Relaxed structures: I41md TaAs(103) on C2/m TaSb2(10-1)

5 cells of TaAs(103) on 4 of TaSb2(10-1), with [3-3-1] along [101]; the film is strained by +2.6% and +0.2% in the plane and −0.8% along its normal. The learned potential PET-MAD placed the film on the substrate, for up to three pairs of terminations. DFT then relaxed up to 6 Å on each side of the interface, with the rest of the substrate held and the rest of the film rigid, and the same atoms of each slab alone.

The interface (50 As, 48 Sb and 74 Ta atoms), relaxed in r2SCAN+rVV10:
172
Lattice="0 9.3698 0 -14.6874 0 0 0 0 38.4" pbc="T T F"
Sb -12.851 2.496 7.243
Sb -9.179 2.496 7.243
Sb -5.508 2.496 7.243
Sb -1.836 2.496 7.243
Sb -12.849 6.29 7.74
Sb -9.177 6.29 7.74
Sb -5.505 6.29 7.74
Sb -1.834 6.29 7.74
Ta -11.018 4.343 8.67
Ta -7.346 4.343 8.67
Ta -3.674 4.343 8.67
Ta -0.002 4.343 8.67
Ta -11.015 1.392 9.222
Ta -7.344 1.392 9.222
Ta -3.672 1.392 9.222
Ta 0 1.392 9.222
Sb -12.847 8.525 9.52
Sb -9.175 8.525 9.52
Sb -5.503 8.525 9.52
Sb -1.832 8.525 9.52
Sb -12.852 3.136 10.542
Sb -9.18 3.136 10.542
Sb -5.509 3.136 10.542
Sb -1.837 3.136 10.542
Sb -11.017 5.812 11.109
Sb -7.345 5.812 11.109
Sb -3.673 5.812 11.109
Sb -0.001 5.812 11.109
Sb -11.014 0.313 11.841
Sb -7.343 0.313 11.841
Sb -3.671 0.313 11.841
Sb 0.001 0.313 11.841
Ta -12.851 7.598 12.43
Ta -9.18 7.598 12.43
Ta -5.508 7.598 12.43
Ta -1.836 7.598 12.43
Ta -12.85 4.593 13.105
Ta -9.185 4.611 13.101
Ta -5.521 4.599 13.089
Ta -1.811 4.588 13.096
Sb -11.008 2.497 13.629
Sb -7.364 2.518 13.615
Sb -3.651 2.521 13.583
Sb -14.681 2.48 13.663
Sb -11 6.414 14.425
Sb -7.347 6.439 14.398
Sb -3.664 6.391 14.354
Sb -0.004 6.425 14.373
Sb -5.512 9.105 14.892
Sb -1.822 9.083 14.916
Sb -12.814 9.002 15.03
Sb -9.213 9.059 15.011
Sb -12.867 3.599 15.889
Sb -5.5 3.681 15.916
Sb -9.224 3.67 15.953
Sb -1.762 3.704 15.988
Ta -7.342 1.513 16.223
Ta -3.58 1.539 16.179
Ta -14.668 1.414 16.341
Ta -11.071 1.461 16.253
Ta -3.652 7.878 16.747
Ta -0.101 7.892 16.869
Ta -7.394 8.049 16.966
Ta -10.841 7.822 17.131
Sb -12.947 5.985 17.549
Sb -5.46 6.001 17.624
Sb -5.381 0.395 17.884
Sb -1.866 5.958 17.878
Sb -8.822 5.837 17.978
Sb -1.936 0.334 18.182
Sb -9.212 0.898 18.222
Sb -12.803 0.203 18.256
As -10.758 6.724 19.823
As -7.69 8.317 19.812
As -2.008 2.946 19.895
As -13.72 4.856 19.922
As -4.986 1.129 20.262
As -5.9 5.609 20.413
Ta -13.246 7.382 20.419
As -11.823 2.009 20.494
As -8.93 3.711 20.484
As -3.068 7.511 20.518
As -0.083 0.117 20.561
Ta -7.524 1.534 20.623
Ta -1.557 5.365 20.619
Ta -10.278 9.126 20.577
Ta -4.333 3.555 20.75
Ta -8.443 6.171 21.105
Ta -2.542 0.639 21.184
Ta -14.35 2.615 21.164
Ta -11.391 4.45 21.169
Ta -5.481 8.108 21.261
As -0.246 6.718 22.404
As -12.052 8.571 22.437
As -9.123 1.038 22.512
As -6.201 2.945 22.47
As -3.21 4.845 22.571
As -4.268 0.106 23.118
Ta -11.611 1.698 23.075
As -1.348 2 23.078
Ta -8.678 3.561 23.095
As -13.088 3.865 23.079
Ta -5.722 5.45 23.1
As -10.162 5.73 23.062
Ta -2.77 7.333 23.109
As -7.262 7.569 23.071
Ta -14.533 9.197 23.113
Ta -6.809 0.721 23.723
Ta -3.873 2.613 23.721
Ta -0.895 4.512 23.725
Ta -12.675 6.384 23.71
Ta -9.755 8.22 23.709
As -13.31 1.125 25.023
As -10.373 3 25.023
As -7.435 4.874 25.023
As -4.498 6.747 25.023
As -1.56 8.621 25.023
As -8.5 0.163 25.631
As -5.562 2.037 25.631
As -2.625 3.911 25.631
As -14.375 5.785 25.631
As -11.437 7.659 25.631
Ta -1.127 1.736 25.662
Ta -12.877 3.61 25.662
Ta -9.94 5.484 25.662
Ta -7.002 7.358 25.662
Ta -4.065 9.232 25.662
Ta -11.008 0.784 26.267
Ta -8.071 2.658 26.267
Ta -5.133 4.532 26.267
Ta -2.196 6.405 26.267
Ta -13.946 8.279 26.267
As -2.818 1.136 27.591
As -14.568 3.01 27.591
As -11.631 4.884 27.591
As -8.693 6.758 27.591
As -5.756 8.631 27.591
As -12.74 0.243 28.128
As -9.803 2.117 28.128
As -6.865 3.991 28.128
As -3.928 5.865 28.128
As -0.99 7.739 28.128
Ta -5.328 1.782 28.262
Ta -2.39 3.656 28.262
Ta -14.14 5.529 28.262
Ta -11.203 7.404 28.262
Ta -8.265 9.277 28.262
Ta -0.572 0.88 29.02
Ta -12.322 2.755 29.02
Ta -9.384 4.628 29.02
Ta -6.447 6.502 29.02
Ta -3.509 8.376 29.02
As -7.127 1.345 30.255
As -4.189 3.219 30.255
As -1.252 5.093 30.255
As -13.002 6.967 30.255
As -10.064 8.841 30.255
Ta -12.522 0.053 30.566
Ta -9.584 1.927 30.566
Ta -6.647 3.801 30.566
Ta -3.709 5.675 30.566
Ta -0.772 7.549 30.566
Ta -4.687 0.793 30.822
Ta -1.75 2.667 30.822
Ta -13.499 4.541 30.822
Ta -10.562 6.415 30.822
Ta -7.625 8.289 30.822
As -2.2 0.149 31.172
As -13.95 2.023 31.172
As -11.013 3.897 31.172
As -8.075 5.771 31.172
As -5.138 7.645 31.172

The strained slab of I41md TaAs(103) alone (50 As and 50 Ta atoms), relaxed in r2SCAN+rVV10:
100
Lattice="0 9.3698 0 -14.6874 0 0 0 0 25.6" pbc="T T F"
As -4.912 1.112 7.16
As -1.975 2.986 7.159
As -13.725 4.86 7.16
As -10.787 6.734 7.16
As -7.85 8.608 7.16
As -0.02 0.026 7.71
As -11.77 1.9 7.71
As -8.832 3.774 7.71
As -5.895 5.648 7.71
As -2.957 7.522 7.71
Ta -7.307 1.598 8.017
Ta -4.369 3.472 8.017
Ta -1.432 5.346 8.017
Ta -13.182 7.22 8.017
Ta -10.245 9.094 8.017
Ta -2.538 0.678 8.405
Ta -14.287 2.552 8.405
Ta -11.35 4.426 8.405
Ta -8.413 6.3 8.405
Ta -5.475 8.174 8.405
As -9.087 1.127 9.807
As -6.149 3.001 9.807
As -3.212 4.875 9.807
As -0.274 6.748 9.807
As -12.024 8.623 9.807
As -4.266 0.145 10.322
Ta -11.587 1.757 10.348
As -1.328 2.019 10.322
Ta -8.65 3.631 10.348
As -13.078 3.893 10.322
Ta -5.712 5.505 10.348
As -10.141 5.767 10.322
Ta -2.775 7.379 10.348
As -7.203 7.641 10.322
Ta -14.525 9.253 10.348
Ta -6.775 0.774 10.986
Ta -3.837 2.648 10.986
Ta -0.9 4.522 10.986
Ta -12.65 6.396 10.986
Ta -9.712 8.27 10.986
As -13.286 1.163 12.285
As -10.348 3.037 12.285
As -7.411 4.911 12.285
As -4.473 6.784 12.285
As -1.536 8.658 12.285
As -8.476 0.2 12.893
Ta -1.103 1.773 12.923
As -5.538 2.074 12.893
Ta -12.853 3.647 12.923
As -2.6 3.948 12.893
Ta -9.915 5.521 12.923
As -14.35 5.822 12.893
Ta -6.978 7.395 12.923
As -11.413 7.696 12.893
Ta -4.04 9.269 12.923
Ta -10.984 0.821 13.529
Ta -8.046 2.695 13.529
Ta -5.109 4.569 13.529
Ta -2.171 6.442 13.529
Ta -13.921 8.316 13.529
As -2.794 1.173 14.852
As -14.544 3.047 14.852
As -11.606 4.92 14.852
As -8.669 6.795 14.852
As -5.731 8.668 14.852
As -12.716 0.28 15.389
As -9.778 2.154 15.389
As -6.841 4.028 15.389
As -3.903 5.902 15.389
As -0.966 7.776 15.389
Ta -5.304 1.819 15.523
Ta -2.366 3.693 15.523
Ta -14.116 5.566 15.523
Ta -11.179 7.441 15.523
Ta -8.241 9.315 15.523
Ta -0.547 0.918 16.281
Ta -12.297 2.792 16.281
Ta -9.36 4.665 16.281
Ta -6.422 6.539 16.281
Ta -3.485 8.413 16.281
As -7.102 1.382 17.516
As -4.165 3.256 17.516
As -1.227 5.13 17.516
As -12.977 7.004 17.516
As -10.04 8.878 17.516
Ta -12.497 0.09 17.828
Ta -9.56 1.964 17.828
Ta -6.622 3.838 17.828
Ta -3.685 5.712 17.828
Ta -0.747 7.586 17.828
Ta -4.663 0.83 18.083
Ta -1.725 2.704 18.083
Ta -13.475 4.578 18.083
Ta -10.538 6.452 18.083
Ta -7.6 8.326 18.083
As -2.176 0.186 18.433
As -13.926 2.06 18.433
As -10.988 3.934 18.433
As -8.051 5.808 18.433
As -5.113 7.682 18.433
